Relaxed surfaces of Te3InAs (R3m)

Miller indices refer to the conventional cell with roughly a = 4.1 Å, c = 30.5 Å. A slab's termination, or an adsorbate's site, needn't be the most stable one. Unless it was free, the lattice is the bulk crystal's, which may come from another functional.

A (0001) slab (2 As, 2 In and 6 Te atoms), relaxed in r2SCAN+rVV10 with the first 4 atoms held:
10
Lattice="4.1676 0 0 -2.0838 3.6093 0 0 0 31.0515" pbc="T T F"
In 0 0 12.445
Te 2.084 1.203 14.001
Te 0 2.406 17.05
As 0 0 18.553
Te 0 0 7.16
As 2.084 1.203 8.663
Te 0 2.406 10.479
Te 2.084 1.203 20.367
In 0 2.406 22.349
Te 0 0 23.874

A (11-20) slab (6 As, 6 In and 18 Te atoms), relaxed in r2SCAN+rVV10 with the first 10 atoms held:
30
Lattice="7.2185 0 0 2.4062 9.88 0 0 0 24.7591" pbc="T T F"
In 4.812 1.878 11.338
Te 2.406 3.435 11.338
Te 7.219 6.484 11.338
As 4.812 7.986 11.338
Te 2.406 9.827 11.338
In 1.203 1.878 13.421
Te 6.015 3.435 13.421
Te 3.609 6.484 13.421
As 8.422 7.986 13.421
Te 6.015 9.827 13.421
Te 2.597 3.259 6.521
Te 7.044 0.258 7.188
Te 7.214 6.658 7.224
As 5.024 8.005 7.437
In 4.777 1.909 7.478
In 1.252 2.326 8.839
Te 3.499 6.574 9.141
As 8.483 8.204 9.097
Te 5.803 9.864 9.215
Te 5.962 3.667 9.336
Te 2.353 3.667 15.423
Te 9.412 9.864 15.544
Te 7.108 6.574 15.618
As 4.873 8.204 15.662
In 4.861 2.326 15.92
In 1.168 1.909 17.281
As 8.633 8.005 17.322
Te 3.605 6.658 17.535
Te 3.435 0.258 17.571
Te 6.206 3.259 18.238

A (0 1 -1 11) slab (6 As, 6 In and 18 Te atoms), relaxed in r2SCAN+rVV10 with the first 14 atoms held:
30
Lattice="4.1676 0 0 2.0838 16.5153 0 0 0 27.7312" pbc="T T F"
In 4.168 7.034 11.397
Te 2.084 14.61 11.488
Te 2.084 8.93 11.924
As 4.168 16.473 11.973
Te 4.168 2.023 12.728
In 2.084 4.142 13.556
Te 4.168 11.717 13.648
Te 4.168 6.037 14.084
As 2.084 13.58 14.132
Te 4.168 15.646 14.887
In 4.168 1.25 15.715
Te 2.084 8.825 15.807
Te 2.084 3.145 16.243
As 4.168 10.688 16.291
Te 4.168 3.686 7.232
As 2.084 5.572 7.938
Te 4.168 7.63 8.51
Te 4.168 11.801 8.838
Te 2.084 0.792 9.281
In 2.084 10.104 9.387
As 4.168 2.65 9.724
Te 2.084 4.754 10.447
Te 2.084 12.816 16.973
Te 4.168 5.97 17.871
In 4.168 14.861 18.071
As 2.084 7.68 18.227
Te 4.168 0.239 18.449
Te 4.168 9.84 19.253
In 2.084 11.826 19.703
Te 4.168 13.604 20.672

A (01-18) slab (6 As, 6 In and 18 Te atoms), relaxed in r2SCAN+rVV10 with the first 10 atoms held:
30
Lattice="4.1676 0 0 0 13.7931 0 0 0 28.5865" pbc="T T F"
Te 0 13.4 12.341
As 2.084 1.523 12.527
Te 0 3.681 12.95
In 2.084 5.904 13.436
Te 0 7.859 13.66
Te 2.084 10.882 14.926
As 0 12.798 15.113
Te 2.084 1.163 15.536
In 0 3.386 16.021
Te 2.084 5.34 16.246
Te 0 4.666 7.297
As 2.084 6.603 7.7
Te 0 12.952 7.81
Te 0 8.803 7.879
In 2.084 11.284 8.513
Te 2.084 2.049 9.68
As 0 3.917 9.922
Te 2.084 6.265 10.312
In 0 8.589 10.795
Te 2.084 10.532 11.221
Te 0 8.457 17.46
As 2.084 10.328 17.857
Te 0 12.574 18.108
In 2.084 0.909 18.94
Te 0 2.848 18.914
Te 2.084 5.905 20.021
As 0 7.634 20.036
Te 2.084 9.943 20.788
In 0 12.004 20.946
Te 2.084 0.088 21.703
